Relaxed point defects in AgInSnS4 (Imma)

Each is one defect in a periodic cell, named by the atoms that it adds and removes. Nearby atoms may have rearranged, and its site needn't be the most stable one. Unless it was free, the lattice is the bulk crystal's, which may come from another functional.

Ag in place of one In atom (Ag9In7S32Sn8, charge -1, atomic moments summing to 0.8 μB), relaxed in r2SCAN+rVV10:
56
Lattice="-7.6168 -7.6166 0 7.6168 -7.6166 0 0 0 10.7799" pbc="T T T"
In -0.001 -7.62 0
Ag -0.002 -0.004 0.002
S -1.774 -5.705 0.142
S 1.776 -5.706 0.137
S -1.743 -13.369 0.163
S 1.742 -13.369 0.153
Ag -3.871 -9.535 1.224
Ag 3.819 -9.539 1.219
S 0.001 -11.541 2.649
S 0 -7.478 2.641
Sn -1.87 -13.36 2.695
Sn 1.87 -13.36 2.691
S -3.8 -7.492 2.738
S 3.795 -7.493 2.74
Sn -1.911 -5.706 2.688
Sn 1.91 -5.706 2.687
S -3.82 -3.953 2.722
S 3.815 -3.955 2.723
S 0.002 -3.938 2.653
S 0.002 -15.067 2.788
Ag 0.02 -9.515 4.129
Ag 0.017 -1.903 4.181
S -2.029 -5.713 5.234
S 2.021 -5.713 5.238
S 5.554 -5.691 5.248
S -5.56 -5.689 5.251
In 3.808 -11.42 5.383
In -3.806 -7.612 5.39
In 3.803 -7.613 5.391
In 3.805 -3.804 5.386
S -5.558 -9.534 5.527
S -2.025 -9.515 5.539
S 2.026 -9.514 5.541
S 5.557 -9.536 5.522
Ag -0.02 -13.336 6.592
Ag -0.025 -5.726 6.649
S -3.819 -11.275 8.05
S 3.817 -11.277 8.048
S -3.797 -7.737 8.039
S 3.797 -7.737 8.039
S -0.007 -0.164 7.988
S -0.004 -11.295 8.12
Sn -1.913 -9.525 8.091
Sn 1.91 -9.526 8.087
Sn 5.743 -9.488 8.084
S -0.002 -7.756 8.136
S -0.005 -3.691 8.124
Sn 1.866 -1.868 8.081
Ag -3.824 -5.678 9.558
Ag 3.867 -5.691 9.552
S -1.778 -9.533 10.64
S 1.77 -9.534 10.632
S -1.745 -1.872 10.622
S 1.738 -1.87 10.613
In -0.003 -11.464 10.773
In 0 -3.778 10.778

Sn in place of one S atom (Ag8In8S31Sn9, charge -2), loosely relaxed in r2SCAN+rVV10:
56
Lattice="-7.6168 -7.6166 0 7.6168 -7.6166 0 0 0 10.7799" pbc="T T T"
S -1.816 -9.365 0
In -0.001 -7.553 0.012
In -0.011 -3.762 0.023
In 0 -11.287 0.053
S -1.839 -13.373 0.179
S 1.834 -13.356 0.18
S -1.779 -5.646 0.177
S 1.773 -5.635 0.169
Ag -3.896 -9.513 1.313
Ag 3.844 -9.547 1.305
S 0.004 -15.104 2.638
S 0.004 -11.599 2.636
S 3.778 -7.475 2.719
S 0.007 -7.422 2.68
Sn -5.674 -5.745 2.67
Sn -1.896 -5.69 2.71
Sn 1.904 -5.681 2.702
Sn 5.681 -5.739 2.668
S -3.787 -3.943 2.747
S 0.002 -3.91 2.668
S 3.794 -3.932 2.749
S -3.777 -7.482 2.754
Ag 0.012 -9.529 4.053
Ag 0.043 -1.88 4.134
S -5.544 -5.735 5.201
S -2.032 -5.673 5.243
S 2.048 -5.675 5.239
S 5.554 -5.734 5.198
In -3.787 -11.379 5.405
In 3.802 -11.381 5.398
S -2.057 -9.481 5.422
S 2.076 -9.49 5.397
In -3.768 -7.624 5.378
In 3.786 -7.628 5.351
S -5.581 -9.502 5.538
S 5.606 -9.503 5.52
Ag -0.009 -13.666 6.406
Ag -0.002 -5.672 6.601
S -3.783 -7.809 8.033
S 3.791 -7.811 8.009
S -3.683 -3.738 8.015
S 3.694 -3.743 8.034
Sn -0.005 -11.626 8.083
Sn -1.848 -9.504 8.14
Sn 1.845 -9.501 8.103
S 0.002 -3.699 8.148
Sn -1.9 -1.968 8.077
Sn 1.909 -1.974 8.089
S 0.005 -0.212 8.121
S 0.001 -7.595 8.187
Ag -3.755 -5.783 9.506
Ag 3.789 -5.806 9.505
S -1.774 -1.875 10.636
S 1.755 -1.873 10.644
In -0.005 -15.181 10.771
S 1.802 -9.361 10.759

Sn in place of one S atom (Ag8In8S31Sn9, charge -1, atomic moments summing to 0.6 μB), loosely relaxed in r2SCAN+rVV10:
56
Lattice="-7.6168 -7.6166 0 7.6168 -7.6166 0 0 0 10.7799" pbc="T T T"
In -0.004 -15.19 0.003
In -0.007 -3.765 0.026
S -1.799 -13.311 0.178
S 1.801 -13.305 0.172
In 0.012 -11.31 0.178
S -1.781 -5.664 0.169
S 1.779 -5.653 0.159
Ag 3.818 -9.554 1.3
Ag -3.841 -9.524 1.284
S 0 -15.092 2.64
S 0.008 -11.595 2.723
S -3.798 -7.482 2.735
S 3.794 -7.471 2.72
S 0.004 -7.434 2.651
Sn -5.677 -5.739 2.691
Sn -1.895 -5.695 2.701
Sn 1.901 -5.687 2.693
Sn 5.68 -5.732 2.693
S 0 -3.912 2.662
S 3.8 -3.936 2.745
S -3.795 -3.946 2.752
Ag 0.023 -9.48 4.082
Ag 0.032 -1.875 4.124
S -5.54 -5.709 5.233
S -2.029 -5.686 5.234
S 2.033 -5.686 5.23
S 5.538 -5.712 5.227
In -3.832 -11.375 5.396
In 3.844 -11.372 5.399
S -2.081 -9.477 5.393
S 2.084 -9.498 5.412
In -3.788 -7.613 5.377
In 3.782 -7.619 5.367
S -5.601 -9.487 5.545
S 5.614 -9.478 5.531
Ag -0.008 -13.769 6.369
Ag -0.008 -5.656 6.61
Sn 0 -11.633 8.043
S -3.777 -7.806 8.037
S 3.783 -7.798 8.031
S -3.688 -3.732 8.016
S 3.703 -3.733 8.017
Sn -1.849 -9.504 8.05
Sn 1.861 -9.507 8.077
Sn -1.912 -1.958 8.088
Sn 1.915 -1.974 8.098
S 0.003 -0.211 8.15
S 0 -7.611 8.167
S -0.003 -3.684 8.155
Ag -3.769 -5.773 9.513
Ag 3.815 -5.773 9.516
S -1.779 -1.869 10.645
S 1.769 -1.87 10.649
S -1.777 -9.453 10.718
S 1.781 -9.426 10.732
In -0.002 -7.567 10.77

Sn in place of one Ag atom (Ag7In8S32Sn9, charge +3), loosely relaxed in r2SCAN+rVV10:
56
Lattice="-7.6168 -7.6166 0 7.6168 -7.6166 0 0 0 10.7799" pbc="T T T"
S -1.771 -13.33 0.103
S 1.767 -13.33 0.1
In -0.003 -11.431 0.079
In 7.613 -7.613 0.078
S 1.776 -5.712 0.147
S -1.77 -5.712 0.153
Ag -3.839 -9.533 1.248
Ag 3.777 -9.509 1.248
S 0 -7.478 2.647
Sn -5.713 -5.712 2.602
Sn 5.712 -5.713 2.6
S 0 -3.946 2.646
S 0 -15.083 2.689
S 0 -11.576 2.689
Sn -1.908 -5.712 2.692
Sn 1.902 -5.712 2.693
S -3.853 -7.477 2.767
S 3.847 -7.477 2.768
S -3.853 -3.947 2.767
S 3.847 -3.948 2.767
Ag 0.02 -9.491 4.111
Ag 0.021 -1.939 4.114
S -5.635 -5.711 5.312
S -2.081 -5.712 5.26
S 2.066 -5.713 5.262
S 5.626 -5.713 5.294
In -3.746 -7.676 5.386
In 3.743 -7.673 5.389
In 3.743 -3.753 5.388
In -3.746 -3.747 5.386
S -2.011 -9.568 5.541
S 2.013 -9.563 5.54
S -5.602 -9.478 5.54
S 5.606 -9.473 5.541
Ag -0.029 -5.713 6.628
Sn -0.007 -13.328 6.653
S -3.788 -11.307 8.031
S 3.794 -11.312 8.03
S -3.824 -7.73 8.03
S 3.83 -7.732 8.031
S 0.007 -11.385 8.102
Sn -5.649 -9.572 8.077
Sn 5.653 -9.576 8.081
Sn -1.963 -9.463 8.081
Sn 1.97 -9.468 8.076
S 0.002 -7.796 8.102
S 0.001 -3.629 8.102
S 0.005 -0.038 8.101
Ag -3.762 -5.712 9.542
Ag 3.803 -5.711 9.533
S -1.768 -9.553 10.603
S 1.767 -9.561 10.597
S -1.769 -1.872 10.602
S 1.767 -1.864 10.597
In 0.001 -7.617 10.772
In 0.001 -3.807 10.772

Sn in place of one Ag atom (Ag7In8S32Sn9, charge +1), loosely relaxed in r2SCAN+rVV10:
56
Lattice="-7.6168 -7.6166 0 7.6168 -7.6166 0 0 0 10.7799" pbc="T T T"
In -0.094 -11.372 0.002
In 7.523 -7.669 0.003
In 0.033 -7.6 0.038
In 0.034 -3.825 0.04
S -1.805 -13.329 0.15
S -1.746 -5.713 0.159
S 1.822 -5.713 0.194
Ag -3.859 -9.613 1.293
Ag 3.759 -9.428 1.293
Sn -5.637 -5.712 2.461
S 0.034 -15.111 2.608
S 0.034 -11.546 2.608
Sn -1.816 -13.329 2.707
S -3.773 -7.502 2.659
S 0.045 -7.473 2.683
Sn -1.866 -5.712 2.696
Sn 1.954 -5.713 2.743
S 0.045 -3.952 2.684
S -3.774 -3.923 2.659
S 3.893 -7.458 2.819
S 3.893 -3.967 2.819
Ag -0.012 -9.534 4.111
Ag -0.012 -1.89 4.11
S -5.618 -5.712 4.988
S -2.074 -5.711 5.235
In 3.789 -11.396 5.292
In -3.828 -7.643 5.293
S 2.137 -5.712 5.299
S -1.822 -13.329 5.382
In -3.747 -11.405 5.45
S 5.579 -9.565 5.542
S -5.604 -9.538 5.527
S -2.038 -9.476 5.542
S 2.013 -9.503 5.528
In 3.87 -7.635 5.451
Ag 0.011 -5.713 6.556
Sn 0.336 -13.329 6.893
S 3.678 -11.356 7.983
S -3.94 -7.687 7.984
S -3.805 -11.256 8.07
S -0.191 -11.115 8.113
Sn 1.861 -9.438 8.069
Sn -2.006 -9.32 8.125
S 3.812 -7.785 8.071
S -0.006 -7.656 8.146
S -0.008 -3.769 8.148
Sn -2.007 -2.104 8.125
Sn 1.86 -1.987 8.068
S -0.193 -0.31 8.113
Ag 3.802 -5.712 9.491
Ag -3.74 -5.713 9.558
S 1.757 -9.536 10.615
S 1.757 -1.889 10.614
S -1.822 -9.44 10.67
S -1.821 -1.985 10.671
S 1.692 -13.329 10.762

Sn in place of one Ag atom (Ag7In8S32Sn9, charge +2, atomic moments summing to 0.7 μB), relaxed in r2SCAN+rVV10:
56
Lattice="-7.6168 -7.6166 0 7.6168 -7.6166 0 0 0 10.7799" pbc="T T T"
In 0.012 -7.612 0.007
In 0.012 -3.814 0.007
S -1.784 -13.329 0.116
S 1.739 -13.329 0.062
In -0.031 -11.403 0.053
In 7.586 -7.639 0.052
S -1.764 -5.713 0.153
S 1.791 -5.713 0.157
Ag -3.835 -9.558 1.273
Ag 3.782 -9.484 1.272
Sn -1.88 -13.329 2.633
Sn -5.688 -5.712 2.562
S 0.006 -15.096 2.657
S 0.006 -11.563 2.657
S -3.814 -7.49 2.728
S 0.016 -7.478 2.658
Sn -1.89 -5.712 2.693
Sn 1.916 -5.712 2.705
S -3.815 -3.934 2.728
S 0.016 -3.947 2.659
S 3.855 -7.471 2.779
S 3.855 -3.954 2.78
Ag 0.003 -9.502 4.107
Ag 0.004 -1.923 4.108
S -5.617 -5.712 5.177
S -2.067 -5.712 5.252
S 2.085 -5.712 5.271
S 5.665 -5.713 5.312
In -3.838 -11.379 5.405
In 3.847 -11.378 5.356
In -3.77 -7.663 5.357
In 3.778 -7.662 5.405
S -5.605 -9.497 5.536
S -2.022 -9.536 5.538
S 2.011 -9.544 5.536
S 5.595 -9.505 5.538
Ag -0.007 -5.712 6.613
Sn 0.083 -13.329 6.724
S -3.792 -11.291 8.043
S 3.756 -11.323 8.018
S -3.861 -7.719 8.019
S 3.825 -7.749 8.043
S -0.069 -11.256 8.116
Sn 1.935 -9.455 8.08
Sn -1.968 -9.42 8.098
S 0.005 -7.736 8.121
S 0.004 -3.689 8.122
Sn -1.969 -2.004 8.097
Sn 1.934 -1.969 8.08
S -0.071 -0.169 8.115
Ag -3.762 -5.712 9.543
Ag 3.799 -5.712 9.512
S -1.788 -9.51 10.637
S 1.773 -9.545 10.611
S -1.787 -1.916 10.637
S 1.773 -1.88 10.611

In in place of one S atom (Ag8In9S31Sn8, charge +1), relaxed in r2SCAN+rVV10:
56
Lattice="-7.6168 -7.6166 0 7.6168 -7.6166 0 0 0 10.7799" pbc="T T T"
S -1.73 -13.331 0.024
In 0.099 -11.446 0.008
In -7.515 -7.597 0.008
S -1.755 -5.713 0.053
S 1.777 -5.713 0.101
S 1.843 -13.328 0.3
Ag -3.737 -9.553 1.22
Ag 3.88 -9.488 1.218
S -0.203 -11.445 2.552
S 7.412 -7.598 2.552
S 0.007 -7.46 2.588
Sn -1.934 -5.71 2.592
Sn 5.707 -5.713 2.583
S 0.008 -3.963 2.589
S -3.701 -7.554 2.731
S 3.79 -7.46 2.698
Sn 1.888 -5.711 2.671
S 3.791 -3.966 2.696
S -3.706 -3.87 2.731
Sn 1.77 -13.331 2.96
Ag 0.119 -9.455 4.04
Ag 0.12 -1.972 4.044
In -3.532 -7.822 5.246
S -2.1 -5.714 5.22
S 2.031 -5.713 5.234
S 5.686 -5.714 5.234
In -3.533 -3.605 5.245
In 3.85 -7.567 5.322
In 3.852 -3.859 5.318
S -1.867 -9.654 5.54
S 2.116 -9.579 5.469
S -5.5 -9.465 5.47
S 5.747 -9.389 5.537
In 1.394 -13.333 6.45
Ag -0.058 -5.714 6.621
Ag -1.631 -13.328 7.791
S 3.862 -11.323 7.933
S -3.755 -7.722 7.933
S -3.768 -11.298 7.978
Sn -5.641 -9.514 8.039
Sn 1.978 -9.529 8.039
S 3.85 -7.744 7.98
S 0.074 -11.366 8.083
Sn -1.854 -9.508 8.07
S 0.063 -7.781 8.053
S -7.544 -7.676 8.084
S 0.061 -3.646 8.054
Sn -1.855 -1.917 8.067
Ag -3.847 -5.715 9.502
Ag 3.786 -5.713 9.519
S -1.717 -9.547 10.569
S 1.848 -9.519 10.574
S -1.717 -1.877 10.566
S 1.849 -1.909 10.574
In 0.031 -7.623 10.719
In 0.031 -3.802 10.721

In in place of one S atom (Ag8In9S31Sn8, charge +3), relaxed in r2SCAN+rVV10:
56
Lattice="-7.6168 -7.6166 0 7.6168 -7.6166 0 0 0 10.7799" pbc="T T T"
S -1.723 -13.331 0.11
S -1.75 -5.713 0.144
S 1.77 -5.714 0.149
Ag 3.827 -9.566 1.252
Ag -3.793 -9.482 1.251
Sn -5.668 -5.72 2.35
S 0.09 -15.07 2.622
S 0.093 -11.595 2.628
S 0.022 -7.479 2.636
S 0.023 -3.948 2.636
Sn -1.863 -13.333 2.657
S 3.871 -7.484 2.721
Sn -1.862 -5.712 2.674
Sn 1.936 -5.714 2.689
S 3.871 -3.946 2.721
S -3.85 -7.461 2.775
S -3.855 -3.972 2.776
Ag 0.141 -9.516 4.043
Ag 0.141 -1.911 4.043
S 2.077 -5.716 5.238
S -1.876 -13.329 5.264
In -3.772 -11.436 5.34
In 3.848 -7.61 5.341
S -2.108 -5.716 5.252
In -3.585 -7.784 5.363
In -3.587 -3.646 5.363
S -1.895 -9.616 5.49
S 2.104 -9.583 5.509
S -5.51 -9.461 5.506
S 5.72 -9.429 5.488
In 0.835 -13.281 5.971
Ag -0.028 -5.715 6.617
Ag -1.688 -13.335 7.913
S 0.045 -11.367 8.041
S -3.744 -11.312 7.998
S 3.878 -11.279 7.973
S -3.739 -7.761 7.973
S 3.877 -7.728 7.998
S 0.045 -0.061 8.039
Sn -5.642 -9.536 8.065
Sn -1.837 -9.527 8.057
Sn 1.978 -9.5 8.07
S 0.052 -7.774 8.086
S 0.053 -3.654 8.084
Sn -1.831 -1.898 8.054
Ag -3.654 -5.708 9.413
Ag 3.774 -5.707 9.603
S -1.75 -9.538 10.602
S 1.816 -9.537 10.6
S -1.75 -1.891 10.6
S 1.818 -1.891 10.596
S 1.819 -13.33 10.698
In 0.032 -11.406 10.736
In -7.585 -7.639 10.723
In 0.02 -7.628 10.756
In 0.022 -3.799 10.754

In in place of one S atom (Ag8In9S31Sn8, charge +5), loosely relaxed in r2SCAN+rVV10:
56
Lattice="-7.6168 -7.6166 0 7.6168 -7.6166 0 0 0 10.7799" pbc="T T T"
In 0.002 -3.772 0.018
In -0.005 -15.227 0.073
S -1.751 -13.266 0.164
S 1.74 -13.272 0.162
In -0.007 -11.395 0.201
S -1.785 -5.669 0.161
S 1.801 -5.661 0.155
Ag -3.822 -9.522 1.285
Ag 3.779 -9.548 1.28
S 0.006 -7.343 2.581
S -0.004 -15.037 2.728
Sn -5.669 -5.717 2.686
Sn 5.651 -5.719 2.685
Sn -1.924 -5.64 2.692
Sn 1.925 -5.629 2.694
S -0.002 -3.921 2.661
S -0.005 -11.486 2.78
S -3.816 -7.479 2.783
S 3.798 -7.477 2.772
S -3.852 -3.911 2.827
S 3.848 -3.898 2.831
Ag 0.05 -9.179 4.017
Ag 0.035 -1.99 4.113
S -1.919 -13.239 5.316
S 1.907 -13.221 5.334
S -2.041 -5.765 5.28
S 2.04 -5.758 5.282
In -0.007 -11.582 5.414
In -3.766 -7.633 5.378
In 3.756 -7.642 5.367
S 5.562 -9.467 5.547
In -3.71 -3.818 5.465
In 3.719 -3.825 5.476
S -5.544 -9.468 5.551
Ag -0.022 -14.963 5.674
S -1.855 -9.693 5.729
S 1.901 -9.658 5.701
Ag -0.022 -5.73 6.694
S -3.898 -7.574 8.021
S 3.901 -7.587 8.021
S -3.815 -11.182 8.094
S 3.817 -11.193 8.086
S 0 -7.814 8.142
S 0.001 -3.673 8.133
Sn -1.83 -1.872 8.145
Sn 1.828 -1.866 8.147
S -0.002 -0.07 8.148
Sn 2.146 -9.255 8.226
Sn -2.148 -9.249 8.245
Ag 3.839 -5.563 9.578
Ag -3.799 -5.546 9.608
S -1.748 -9.53 10.67
S 1.745 -9.549 10.652
S -1.78 -1.857 10.675
S 1.777 -1.853 10.673
In 0.015 -7.522 10.763

In in place of one S atom (Ag8In9S31Sn8, charge -1), loosely relaxed in r2SCAN+rVV10:
56
Lattice="-7.6168 -7.6166 0 7.6168 -7.6166 0 0 0 10.7799" pbc="T T T"
In 0.003 -3.718 0.023
S -1.751 -13.214 0.132
S 1.739 -13.208 0.138
S -1.735 -9.452 0.104
S 1.741 -9.445 0.07
S -1.792 -5.607 0.142
S 1.808 -5.598 0.152
In 0 -11.259 0.377
Ag -3.879 -9.556 1.325
Ag 3.858 -9.575 1.309
S 0.001 -15.101 2.622
S 0.01 -7.351 2.574
S -0.001 -3.863 2.649
S -3.789 -7.468 2.695
S 3.781 -7.478 2.687
Sn -5.659 -5.765 2.703
Sn 5.649 -5.772 2.687
Sn -1.901 -5.65 2.673
Sn 1.907 -5.641 2.678
S -3.805 -3.953 2.759
S 3.81 -3.945 2.768
S -0.002 -11.664 2.859
Ag -0.033 -9.355 3.869
Ag 0.03 -1.863 4.157
S 5.484 -5.793 5.226
S -1.976 -5.694 5.215
S 1.983 -5.702 5.218
S -2.05 -9.576 5.296
S 2.057 -9.585 5.25
S -5.476 -5.795 5.255
In 3.694 -7.658 5.376
In -3.691 -7.645 5.391
In -3.734 -3.783 5.412
In 3.746 -3.799 5.425
S -5.571 -9.476 5.529
S 5.595 -9.469 5.522
Ag -0.013 -13.987 6.223
In 0.003 -11.182 6.512
Ag -0.008 -5.585 6.698
S 3.771 -7.815 8.03
S -3.62 -3.771 7.996
S 3.622 -3.779 8.014
S -3.786 -7.799 8.053
Sn -1.919 -1.922 8.083
Sn 1.924 -1.925 8.088
Sn 1.844 -9.562 8.237
S 0.007 -7.547 8.206
S 0.003 -3.612 8.157
S 0 -0.144 8.162
Sn -1.86 -9.551 8.252
Ag -3.815 -5.771 9.529
Ag 3.83 -5.804 9.503
S -1.774 -1.821 10.646
S 1.775 -1.824 10.646
In 0.008 -7.48 10.727
In 0 -15.153 10.774

In in place of one S atom (Ag8In9S31Sn8, charge -3), loosely relaxed in r2SCAN+rVV10:
56
Lattice="-7.6168 -7.6166 0 7.6168 -7.6166 0 0 0 10.7799" pbc="T T T"
S -1.717 -9.427 0.127
S 1.775 -9.385 0.132
In -0.015 -3.663 0.07
S -1.92 -13.159 0.186
S -1.806 -5.598 0.206
S 1.769 -5.555 0.175
In 0.001 -11.229 0.368
Ag -3.886 -9.546 1.307
Ag 3.921 -9.474 1.351
S 7.426 -7.524 2.524
Sn -5.523 -5.782 2.486
S 0.061 -7.343 2.654
Sn 5.658 -5.709 2.711
Sn 1.921 -5.622 2.71
S 0.043 -3.871 2.682
S -0.099 -11.595 2.832
S 3.761 -7.421 2.76
Sn -1.873 -5.671 2.767
S 3.784 -3.899 2.822
S -3.576 -3.823 2.836
S -3.517 -7.597 2.861
Ag -0.051 -9.371 3.973
Ag 0.03 -1.846 4.106
S -5.489 -5.765 5.193
S 2.049 -9.553 5.325
S 5.54 -5.754 5.296
S -1.945 -5.657 5.312
S 2.006 -5.663 5.266
S -2.038 -9.565 5.447
In 3.701 -7.631 5.415
In -3.75 -3.762 5.397
In -3.852 -11.374 5.465
S 5.603 -9.444 5.514
In -3.671 -7.604 5.456
S -5.585 -9.454 5.554
Ag 0.042 -14.67 5.686
In 0.091 -11.626 6.587
Ag 0.037 -5.613 6.768
S 3.753 -7.843 8.041
S -3.568 -3.796 7.985
Sn -5.702 -9.497 8.134
S -3.745 -7.82 8.107
S 3.593 -3.76 8.05
Sn -1.913 -1.94 8.062
S -0.07 -0.163 8.051
Sn -1.783 -9.649 8.232
Sn 1.825 -9.627 8.248
S 0.004 -7.59 8.242
S 0.029 -3.622 8.21
Ag 3.742 -5.837 9.466
Ag -3.851 -5.779 9.65
S 1.334 -12.995 10.015
S -1.777 -1.781 10.606
In -0.091 -14.996 10.698
S -5.878 -9.322 10.683
In 0.005 -7.483 10.777

In in place of one S atom (Ag8In9S31Sn8, charge +2, atomic moments summing to 0.7 μB), relaxed in r2SCAN+rVV10:
56
Lattice="-7.6168 -7.6166 0 7.6168 -7.6166 0 0 0 10.7799" pbc="T T T"
S -1.727 -13.33 0.069
S 1.844 -13.329 0.111
S -1.749 -5.713 0.106
S 1.773 -5.713 0.136
Ag -3.757 -9.528 1.233
Ag 3.859 -9.515 1.233
S -0.059 -15.144 2.585
Sn -1.877 -13.329 2.621
S -0.059 -11.515 2.585
S 0.028 -7.467 2.624
Sn -5.707 -5.713 2.637
Sn -1.885 -5.713 2.645
S 0.028 -3.959 2.624
S 3.841 -7.47 2.722
Sn 1.923 -5.713 2.69
S 3.841 -3.956 2.722
S -3.735 -7.532 2.755
S -3.735 -3.894 2.755
Ag 0.113 -9.491 4.038
Ag 0.114 -1.935 4.038
S -2.104 -5.713 5.245
S 2.07 -5.714 5.249
S -1.888 -13.33 5.263
In -3.773 -11.442 5.342
In -3.566 -7.798 5.311
In 3.844 -7.602 5.343
In -3.566 -3.628 5.311
S -1.886 -9.635 5.519
S 2.101 -9.583 5.489
S -5.515 -9.46 5.489
S 5.732 -9.408 5.519
In 0.874 -13.329 5.992
Ag -0.036 -5.713 6.621
Ag -1.688 -13.329 7.882
S -3.754 -11.304 7.997
S 3.88 -11.298 7.952
S -3.738 -7.746 7.952
S 3.864 -7.738 7.997
S 0.06 -11.372 8.053
Sn -5.639 -9.514 8.057
Sn -1.835 -9.525 8.065
Sn 1.979 -9.529 8.057
S 0.063 -7.781 8.072
S -7.559 -7.67 8.053
S 0.062 -3.646 8.073
Sn -1.835 -1.901 8.064
Ag -3.731 -5.713 9.445
Ag 3.77 -5.713 9.58
S -1.73 -9.543 10.586
S 1.833 -9.527 10.591
S -1.73 -1.883 10.585
S 1.834 -1.9 10.591
In 0.026 -7.626 10.744
In 0.026 -3.8 10.745
In 0.068 -11.426 10.752
In -7.548 -7.616 10.751

In in place of one S atom (Ag8In9S31Sn8, charge +4, atomic moments summing to 0.6 μB), loosely relaxed in r2SCAN+rVV10:
56
Lattice="-7.6168 -7.6166 0 7.6168 -7.6166 0 0 0 10.7799" pbc="T T T"
In 0.003 -3.777 0.016
In 0 -15.213 0.059
S -1.743 -13.253 0.17
S 1.738 -13.257 0.167
S -1.776 -5.685 0.155
S 1.789 -5.683 0.151
In -0.007 -11.373 0.284
Ag -3.81 -9.516 1.268
Ag 3.774 -9.538 1.26
S 0.005 -7.422 2.609
S -0.002 -15.054 2.707
Sn -5.677 -5.705 2.693
Sn -1.912 -5.682 2.691
Sn 1.918 -5.678 2.694
Sn 5.671 -5.703 2.696
S 0.002 -3.946 2.653
S 0.001 -11.512 2.848
S -3.819 -7.479 2.76
S 3.812 -7.477 2.758
S -3.826 -3.917 2.79
S 3.825 -3.911 2.794
Ag 0.02 -9.253 4.145
Ag 0.028 -1.993 4.098
S 1.962 -13.263 5.29
S -2.033 -5.738 5.267
S 2.032 -5.735 5.273
S 5.649 -5.652 5.286
In -3.794 -7.603 5.37
In 3.793 -7.601 5.371
In -3.704 -3.796 5.418
In 3.711 -3.8 5.428
S -1.993 -9.56 5.646
S 2.005 -9.552 5.635
S -5.58 -9.469 5.556
S 5.591 -9.464 5.553
Ag -0.014 -14.919 5.657
In 0 -11.605 5.891
Ag -0.024 -5.732 6.69
S -3.914 -7.578 8.043
S 3.91 -7.589 8.049
S -3.805 -11.197 8.066
S 3.811 -11.204 8.059
S -0.002 -7.825 8.118
S 0.002 -3.676 8.135
Sn -1.835 -1.871 8.135
Sn 1.834 -1.866 8.134
S -0.002 -0.067 8.14
Sn -2.15 -9.258 8.187
Sn 2.147 -9.267 8.177
Ag 3.843 -5.553 9.593
Ag -3.8 -5.547 9.607
S -1.753 -9.533 10.633
S 1.748 -9.548 10.621
S -1.776 -1.858 10.666
S 1.778 -1.858 10.662
In 0.009 -7.551 10.765

In in place of one Ag atom (Ag7In9S32Sn8, charge +2), loosely relaxed in r2SCAN+rVV10:
56
Lattice="-7.6168 -7.6166 0 7.6168 -7.6166 0 0 0 10.7799" pbc="T T T"
S -1.773 -13.33 0.12
S 1.771 -13.33 0.119
In -0.002 -11.427 0.052
In 7.615 -7.616 0.051
S 1.777 -5.712 0.144
S -1.771 -5.712 0.151
Ag -3.836 -9.527 1.251
Ag 3.781 -9.515 1.25
Sn 1.903 -13.329 2.639
S 0.001 -7.478 2.645
Sn 5.713 -5.713 2.635
S 0.001 -3.947 2.644
S 0.001 -15.092 2.676
S 0 -11.568 2.676
Sn -1.908 -5.712 2.692
Sn 1.905 -5.712 2.692
S -3.839 -7.479 2.756
S 3.834 -7.479 2.756
S -3.839 -3.945 2.757
S 3.834 -3.946 2.756
Ag 0.022 -9.494 4.116
Ag 0.022 -1.935 4.118
S -5.607 -5.712 5.282
S -2.061 -5.712 5.251
S 2.05 -5.712 5.254
S 5.597 -5.712 5.268
In -3.763 -7.655 5.387
In 3.761 -7.653 5.388
In -3.764 -3.77 5.387
In 3.761 -3.771 5.387
S -2.017 -9.552 5.535
S -5.596 -9.491 5.538
S 2.02 -9.549 5.538
S 5.599 -9.489 5.535
In -0.013 -13.328 6.641
Ag -0.027 -5.713 6.639
S -3.798 -11.299 8.034
S 3.803 -11.303 8.034
S -3.815 -7.739 8.035
S 3.82 -7.74 8.034
S 0.002 -11.346 8.118
Sn 5.677 -9.551 8.08
Sn -5.675 -9.549 8.08
Sn -1.939 -9.488 8.08
Sn 1.944 -9.492 8.08
S 0.002 -7.782 8.111
S -0.001 -3.643 8.11
S 0 -0.078 8.117
Ag -3.771 -5.711 9.537
Ag 3.813 -5.711 9.528
S -1.773 -9.542 10.613
S 1.77 -9.546 10.608
S -1.773 -1.883 10.613
S 1.77 -1.879 10.608
In 0.001 -7.617 10.773
In 0.001 -3.808 10.772
